Relaxed point defects in Ag2HgGeTeSe3 (Cm)

Each is one defect in a periodic cell, named by the atoms that it adds and removes. Nearby atoms may have rearranged, and its site needn't be the most stable one. Unless it was free, the lattice is the bulk crystal's, which may come from another functional.

One interstitial Co atom (Ag12CoGe6Hg6Se18Te6, charge +3, atomic moments summing to 2 μB), loosely relaxed in r2SCAN+rVV10:
49
Lattice="8.4717 -4.1739 -6.0052 4.3979 -8.3478 6.0854 -4.3979 -8.3478 -6.0854" pbc="T T T"
Hg 5.971 -12.447 -9.219
Ge 6.248 -16.699 -8.911
Se 4.16 -8.32 -7.808
Te 3.917 -12.55 -7.414
Ag 4.329 -10.181 -6.051
Ag -0.082 -10.705 -5.962
Ag 4.429 -6.516 -5.986
Ag 4.352 -14.81 -5.895
Co 8.818 -8.288 -5.129
Se 2.051 -14.791 -4.62
Se -2.35 -10.752 -4.56
Se 2.104 -10.253 -4.616
Se 2.137 -6.483 -4.648
Se -2.023 -6.043 -4.586
Se 6.445 -19.008 -4.5
Se 6.453 -14.438 -4.464
Se 6.404 -10.587 -4.525
Se 6.51 -6.153 -4.499
Hg 2.285 -4.178 -3.302
Hg 1.839 -12.527 -3.177
Ge 1.984 -8.364 -3.165
Ge 10.473 -16.687 -3.074
Hg 10.29 -12.658 -3.053
Ge 6.255 -12.52 -3.071
Ge 6.35 -4.207 -3.054
Hg 6.058 -16.747 -3.026
Hg 6.231 -8.403 -2.927
Se -0.027 -8.52 -1.911
Se 4.261 -12.513 -1.82
Te -0.131 -4.165 -1.673
Se 4.412 -4.233 -1.682
Se 8.641 -8.348 -1.554
Te 3.847 -16.75 -1.36
Te 3.923 -8.286 -1.4
Te -0.192 -12.506 -1.303
Te 8.198 -12.518 -1.304
Ag -0.091 -1.707 -0.353
Ag -0.118 -6.589 -0.296
Ag 4.506 -14.388 -0.104
Ag 4.424 -10.627 -0.106
Ag 0.179 -10.128 0.096
Ag 0.231 -14.839 0.153
Ag 8.708 -10.239 0.185
Ag 4.201 -6.029 0.211
Se 2.306 -10.629 1.486
Se 6.429 -10.197 1.497
Se 1.948 -5.966 1.563
Ge 6.304 -8.301 2.957
Se 4.294 -8.076 4.193

One interstitial Co atom (Ag12CoGe6Hg6Se18Te6, charge +1, atomic moments summing to 1.9 μB), relaxed in r2SCAN+rVV10:
49
Lattice="8.4717 -4.1739 -6.0052 4.3979 -8.3478 6.0854 -4.3979 -8.3478 -6.0854" pbc="T T T"
Hg 5.97 -12.474 -9.095
Se 4.205 -8.555 -7.778
Te 3.777 -12.374 -7.435
Ag -0.091 -10.621 -6.29
Ag 4.402 -14.71 -6.142
Ag 4.375 -6.749 -5.976
Ag 4.319 -10.137 -5.574
Se 2.174 -14.812 -4.657
Se 6.666 -10.502 -4.676
Se 6.441 -14.395 -4.581
Se -2.11 -10.574 -4.558
Se 1.948 -10.262 -4.644
Se -2.143 -6.048 -4.58
Se 6.441 -5.902 -4.627
Se 6.361 -18.881 -4.5
Se 2.174 -6.439 -4.545
Hg 1.726 -12.607 -3.205
Ge 1.866 -8.369 -3.18
Hg 6.388 -8.049 -3.167
Ge 10.52 -16.687 -3.052
Ge 6.335 -12.611 -3.051
Ge 10.575 -8.325 -3.085
Hg 1.825 -4.137 -3.081
Ge 6.217 -4.089 -3.071
Hg 6.236 -16.615 -3.003
Hg 10.491 -12.521 -2.999
Co 5.257 -10.527 -2.851
Se 4.211 -12.531 -1.83
Se -0.025 -8.34 -1.782
Se 4.263 -4.316 -1.753
Se 8.643 -8.358 -1.699
Te 3.966 -8.589 -1.589
Te 3.961 -16.557 -1.438
Te -0.361 -12.558 -1.418
Te -0.382 -4.054 -1.417
Te 8.275 -12.715 -1.333
Ag 0.515 -6.365 -0.238
Ag 8.762 -10.356 -0.058
Ag 4.492 -6.305 -0.089
Ag 0.194 -10.241 -0.034
Ag 0.259 -1.74 0.03
Ag 0.123 -14.867 0.122
Ag 4.489 -14.258 0.115
Ag 4.504 -10.855 0.191
Se 2.227 -10.609 1.507
Se 6.612 -10.234 1.519
Se 2.335 -6.092 1.521
Ge 6.383 -8.314 2.932
Se 4.448 -8.286 4.286

One interstitial Co atom (Ag12CoGe6Hg6Se18Te6, charge -1, atomic moments summing to 1.9 μB), relaxed in r2SCAN+rVV10:
49
Lattice="8.4717 -4.1739 -6.0052 4.3979 -8.3478 6.0854 -4.3979 -8.3478 -6.0854" pbc="T T T"
Hg 5.845 -12.521 -9.366
Se 4.136 -8.365 -7.964
Te 3.851 -12.303 -7.473
Ag 4.348 -14.578 -6.065
Ag 0.202 -10.645 -5.903
Ag 4.518 -9.881 -5.9
Ag 4.471 -6.897 -5.851
Co 7.166 -8.245 -5.01
Se 6.576 -5.925 -4.76
Se 6.665 -10.654 -4.724
Se -2.113 -6.032 -4.677
Se 6.495 -14.31 -4.611
Se -2.151 -10.605 -4.635
Se 6.42 -18.946 -4.542
Se 2.309 -10.251 -4.49
Se 2.212 -6.362 -4.507
Se 2.223 -14.706 -4.443
Ge 9.232 -8.316 -3.907
Hg 6.025 -16.575 -3.303
Ge 1.962 -8.33 -3.16
Ge 10.534 -16.687 -3.122
Ge 6.305 -12.435 -3.113
Ge 6.264 -4.152 -3.08
Hg 1.998 -4.02 -2.956
Hg 10.479 -12.467 -2.858
Hg 1.799 -12.486 -2.648
Hg 6.193 -8.328 -2.521
Se -0.055 -8.523 -1.983
Se 4.358 -12.459 -1.744
Te -0.651 -12.47 -1.601
Se 4.362 -4.182 -1.637
Se 8.66 -8.333 -1.502
Te -0.397 -4.538 -1.463
Te 4.014 -16.726 -1.409
Te 8.203 -12.789 -1.331
Te 3.79 -8.279 -1.272
Ag 0.469 -2.148 -0.472
Ag 0.154 -14.525 -0.056
Ag 8.787 -10.487 -0.064
Ag 0.297 -10.409 -0.083
Ag 4.581 -14.399 -0.002
Ag 0.709 -7.211 0.02
Ag 4.52 -10.652 0.098
Ag 4.499 -5.979 0.245
Se 2.306 -10.564 1.563
Se 6.604 -10.203 1.566
Se 2.252 -6.062 1.651
Ge 6.391 -8.278 2.999
Se 4.472 -8.283 4.386

One interstitial Co atom (Ag12CoGe6Hg6Se18Te6, atomic moments summing to 1.1 μB), loosely relaxed in r2SCAN+rVV10:
49
Lattice="8.4717 -4.1739 -6.0052 4.3979 -8.3478 6.0854 -4.3979 -8.3478 -6.0854" pbc="T T T"
Hg 5.975 -12.725 -8.966
Se 4.16 -8.077 -7.864
Te 3.789 -12.236 -7.346
Ag 4.495 -14.762 -6.402
Ag 0.37 -10.49 -6.078
Ag 4.158 -9.668 -5.888
Ag 4.135 -6.296 -5.824
Se 2.309 -15.009 -4.712
Se 6.444 -14.826 -4.665
Se 6.254 -11.075 -4.731
Se 6.503 -5.73 -4.691
Se 6.328 -18.948 -4.56
Se -1.952 -10.637 -4.565
Se 1.91 -6.457 -4.463
Se -2.139 -6.159 -4.472
Se 2.192 -10.326 -4.176
Hg 5.595 -8.032 -3.85
Ge 6.374 -12.918 -3.279
Hg 1.6 -13.021 -3.168
Co 4.637 -10.243 -3.197
Hg 10.454 -12.663 -3.147
Ge 10.505 -8.402 -3.094
Ge 10.527 -16.725 -3.049
Ge 6.241 -4.074 -3.014
Hg 6.111 -16.887 -2.949
Ge 1.753 -8.321 -2.912
Hg 1.838 -4.261 -2.868
Se 4.312 -12.407 -2.11
Se 8.414 -8.292 -2.059
Se 4.323 -4.175 -1.616
Te 8.245 -12.498 -1.471
Se -0.164 -8.265 -1.548
Te -0.422 -12.62 -1.407
Te 3.955 -16.512 -1.294
Te 3.802 -8.605 -1.327
Te -0.437 -3.985 -1.327
Ag 8.751 -9.977 -0.145
Ag 4.553 -6.25 -0.054
Ag 4.297 -13.936 0.018
Ag 0.257 -10.296 -0.003
Ag 0.176 -14.939 0.15
Ag 4.728 -11.011 0.094
Ag 0.113 -6.227 0.131
Ag 0.438 -1.593 0.084
Se 2.379 -10.724 1.411
Se 2.304 -6.125 1.463
Se 6.734 -10.403 1.607
Ge 6.451 -8.457 2.965
Se 4.457 -8.285 4.215

One interstitial Co atom (Ag12CoGe6Hg6Se18Te6, charge +2, atomic moments summing to 2.7 μB), loosely relaxed in r2SCAN+rVV10:
49
Lattice="8.4717 -4.1739 -6.0052 4.3979 -8.3478 6.0854 -4.3979 -8.3478 -6.0854" pbc="T T T"
Hg 6.059 -12.715 -9.099
Se 4.179 -8.347 -7.811
Te 3.804 -12.549 -7.497
Ag 0.219 -10.511 -6.238
Ag 4.595 -14.81 -6.148
Ag 4.084 -10.246 -6.061
Ag 4.296 -6.577 -5.954
Se 2.258 -15.027 -4.784
Se -2.025 -10.673 -4.686
Se 6.59 -14.525 -4.608
Se 2.117 -6.299 -4.558
Se 6.431 -5.94 -4.624
Se 6.397 -18.918 -4.536
Se -2.199 -6.158 -4.529
Se 6.218 -10.579 -4.42
Se 2.04 -10.232 -4.283
Ge 6.414 -12.639 -3.194
Ge 10.515 -16.751 -3.08
Hg 1.504 -13.283 -3.085
Hg 10.546 -12.721 -3.089
Co 4.149 -10.491 -3.11
Ge 1.843 -8.148 -3.113
Ge 6.213 -4.113 -3.104
Hg 6.18 -16.716 -3.021
Hg 1.826 -4.129 -2.914
Hg 6.305 -7.863 -2.833
Se 4.291 -12.636 -2.031
Se 8.646 -8.419 -1.736
Se -0.063 -8.122 -1.723
Se 4.301 -4.223 -1.702
Te 3.942 -8.431 -1.46
Te 3.96 -16.514 -1.415
Te 8.318 -12.623 -1.442
Te -0.417 -12.45 -1.443
Te -0.44 -3.869 -1.413
Ag 0.27 -10.081 -0.136
Ag 0.141 -14.777 0.026
Ag 4.498 -10.935 0.001
Ag 8.741 -10.351 0.011
Ag 0.024 -6.125 -0.029
Ag 0.29 -1.52 0.111
Ag 4.377 -14.116 0.19
Ag 4.39 -6.032 0.158
Se 2.258 -10.731 1.385
Se 6.562 -10.369 1.48
Se 2.141 -6.171 1.463
Ge 2.067 -4.222 2.829
Ge 6.432 -8.477 2.908
Se 4.47 -8.226 4.203
